Relaxed structures from a DFT study of the etch step HBr(g) → Br (on 1 Si) + H (on 1 N) (HBr splitting its H-Br bond, starting over Si and N) on bare β-Si3N4(0001)

They can include metastable forms and reference structures, such as a clean host or a free molecule. Learned potentials proposed many of the starting structures, and made any amorphous part.

A slab (BrH19N60Si45), relaxed in r2SCAN+rVV10 with the first 60 atoms held:
125
Lattice="13.1581 0 0 -6.5791 11.3953 0 0 0 22.5" pbc="T T F"
H 10.907 0.976 6
H 6.859 1.361 6
H 1.971 1.461 6
H 4.328 4.775 6
H 0.28 5.159 6
H 8.55 5.26 6
H -2.251 8.573 6
H 6.859 8.958 6
H 1.971 9.058 6
H 4.546 1.866 6.36
H -0.657 2.727 6.36
H 9.269 3.005 6.359
H -2.033 5.664 6.36
H 5.922 6.525 6.36
H 2.689 6.803 6.359
H 4.546 9.463 6.36
H -0.657 10.323 6.36
H -3.89 10.602 6.359
N 8.772 0 7.197
Si 10.487 0.212 7.197
Si 7.731 1.379 7.197
Si 1.52 2.207 7.197
N -0.203 2.392 7.197
N 4.609 2.426 7.197
N 8.752 2.779 7.197
N 2.193 3.798 7.197
Si 3.908 4.011 7.197
Si 1.152 5.177 7.197
Si 8.099 6.006 7.197
N -1.97 6.225 7.197
N 6.376 6.191 7.197
N 2.173 6.577 7.197
N -4.386 7.597 7.197
Si -2.672 7.809 7.197
Si 7.731 8.975 7.197
Si 1.52 9.804 7.197
N -0.203 9.989 7.197
N 4.609 10.023 7.197
N -4.406 10.375 7.197
N 4.386 0 8.649
N 10.985 1.02 8.649
N 1.97 1.372 8.649
N 6.783 1.406 8.649
Si 5.059 1.591 8.649
Si -1.152 2.42 8.649
Si 9.251 3.586 8.649
N -2.193 3.799 8.649
N 4.406 4.818 8.649
N 0.203 5.205 8.649
N 8.549 5.171 8.649
Si -1.52 5.389 8.649
Si 5.427 6.218 8.649
Si 2.672 7.384 8.649
N 4.386 7.597 8.649
N -2.173 8.617 8.649
N 1.97 8.969 8.649
N 6.782 9.003 8.649
Si 5.059 9.188 8.649
Si -1.152 10.017 8.649
Si -3.908 11.183 8.649
Si 10.504 0.188 10.073
Si 7.749 1.404 10.071
Si 1.486 2.2 10.097
N -0.234 2.357 10.112
N 4.657 2.416 10.115
N 8.734 2.822 10.112
N 2.196 3.793 10.119
Si 3.921 3.981 10.07
Si 1.17 5.197 10.07
Si 8.065 6.005 10.072
N -1.925 6.217 10.113
N 6.344 6.158 10.115
N 2.158 6.619 10.111
N -4.385 7.595 10.12
Si -2.654 7.78 10.072
Si 7.748 8.998 10.068
Si 1.49 9.804 10.073
N -0.234 9.951 10.115
N 4.656 10.015 10.114
N -4.416 10.411 10.111
N 2.194 11.393 10.115
N 10.896 1.038 11.541
N 6.822 1.321 11.546
N 4.318 4.829 11.541
N 0.236 5.121 11.537
N 8.597 5.237 11.544
N -2.259 8.625 11.549
N 6.817 8.92 11.541
N 2.024 9.038 11.548
N 4.391 0 11.598
N 2.009 1.425 11.57
Si 5.09 1.582 11.637
Si -1.164 2.417 11.639
Si 9.252 3.612 11.633
N 10.961 3.802 11.581
Si -1.492 5.372 11.632
Si 5.399 6.203 11.636
Si 2.666 7.405 11.637
N 4.383 7.598 11.594
Si 5.079 9.175 11.636
Si -1.17 10 11.638
Si -3.902 11.21 11.617
Si 7.964 1.469 12.79
Si 3.857 3.768 12.781
Si 1.384 5.239 12.778
Si 7.905 6.144 12.793
Si -2.703 7.558 12.79
Si -5.2 9.037 12.78
Si 1.335 9.959 12.792
Si 3.883 11.378 12.79
Si 1.345 2.256 12.922
N -0.256 2.366 13.033
N 4.67 2.413 13.036
N 8.759 2.833 13.042
N -1.929 6.183 13.043
N 6.326 6.181 13.042
N 2.172 6.61 13.032
N -0.245 9.973 13.044
N 4.658 10 13.041
N -4.382 10.394 13.025
N 8.781 0.003 13.259
N 2.19 3.786 13.257
N 8.775 7.582 13.262
Br 2.128 0.974 14.908
H 2.038 2.163 15.72

A slab (BrH19N60Si45), relaxed in r2SCAN+rVV10 with the first 60 atoms held:
125
Lattice="13.1581 0 0 -6.5791 11.3953 0 0 0 22.5" pbc="T T F"
H 10.907 0.976 6
H 6.859 1.361 6
H 1.971 1.461 6
H 4.328 4.775 6
H 0.28 5.159 6
H 8.55 5.26 6
H -2.251 8.573 6
H 6.859 8.958 6
H 1.971 9.058 6
H 4.546 1.866 6.36
H -0.657 2.727 6.36
H 9.269 3.005 6.359
H -2.033 5.664 6.36
H 5.922 6.525 6.36
H 2.689 6.803 6.359
H 4.546 9.463 6.36
H -0.657 10.323 6.36
H -3.89 10.602 6.359
N 8.772 0 7.197
Si 10.487 0.212 7.197
Si 7.731 1.379 7.197
Si 1.52 2.207 7.197
N -0.203 2.392 7.197
N 4.609 2.426 7.197
N 8.752 2.779 7.197
N 2.193 3.798 7.197
Si 3.908 4.011 7.197
Si 1.152 5.177 7.197
Si 8.099 6.006 7.197
N -1.97 6.225 7.197
N 6.376 6.191 7.197
N 2.173 6.577 7.197
N -4.386 7.597 7.197
Si -2.672 7.809 7.197
Si 7.731 8.975 7.197
Si 1.52 9.804 7.197
N -0.203 9.989 7.197
N 4.609 10.023 7.197
N -4.406 10.375 7.197
N 4.386 0 8.649
N 10.985 1.02 8.649
N 1.97 1.372 8.649
N 6.783 1.406 8.649
Si 5.059 1.591 8.649
Si -1.152 2.42 8.649
Si 9.251 3.586 8.649
N -2.193 3.799 8.649
N 4.406 4.818 8.649
N 0.203 5.205 8.649
N 8.549 5.171 8.649
Si -1.52 5.389 8.649
Si 5.427 6.218 8.649
Si 2.672 7.384 8.649
N 4.386 7.597 8.649
N -2.173 8.617 8.649
N 1.97 8.969 8.649
N 6.782 9.003 8.649
Si 5.059 9.188 8.649
Si -1.152 10.017 8.649
Si -3.908 11.183 8.649
N 8.773 0.001 10.116
Si 10.5 0.18 10.067
Si 7.746 1.404 10.072
Si 1.503 2.188 10.126
N -0.227 2.356 10.114
N 4.65 2.415 10.111
N 8.743 2.818 10.113
N 2.197 3.785 10.119
Si 3.921 3.982 10.071
Si 1.172 5.191 10.068
Si 8.064 6.007 10.072
N -1.931 6.211 10.111
N 6.345 6.159 10.112
N 2.155 6.617 10.109
N -4.385 7.596 10.122
Si -2.655 7.781 10.073
Si 7.748 9.004 10.073
Si 1.484 9.805 10.071
N -0.235 9.955 10.114
N 4.656 10.015 10.113
N -4.421 10.418 10.108
N 10.907 1.031 11.541
N 6.818 1.33 11.544
N 4.317 4.837 11.534
N 0.235 5.117 11.534
N 8.588 5.226 11.543
N -2.243 8.608 11.547
N 6.81 8.911 11.541
N 2.022 9.046 11.541
N 4.385 0.004 11.581
N 1.947 1.402 11.624
Si 5.08 1.583 11.634
Si -1.192 2.422 11.567
Si 9.241 3.61 11.633
N 10.96 3.804 11.604
Si -1.487 5.388 11.63
Si 5.396 6.205 11.63
Si 2.664 7.414 11.631
N 4.379 7.599 11.585
Si 5.082 9.169 11.633
Si -1.182 10.002 11.637
Si -3.909 11.196 11.637
Si 7.951 1.464 12.795
Si 3.862 3.787 12.788
Si 1.404 5.262 12.757
Si 7.896 6.125 12.8
Si -2.71 7.557 12.796
Si 7.956 9.006 12.786
Si 1.322 9.948 12.793
Si 3.858 11.358 12.778
N -0.22 2.389 12.983
N 4.658 2.419 13.022
N 8.776 2.814 13.043
N -1.925 6.183 13.044
N 6.316 6.17 13.038
N 2.154 6.649 13.03
N -0.256 9.979 13.041
N 4.648 9.994 13.035
N -4.316 10.309 13.001
Si 1.47 2.19 13.098
N 2.195 3.82 13.218
N 8.771 7.547 13.265
N 2.188 11.391 13.254
H -0.687 2.781 13.794
Br 1.923 1.288 15.046
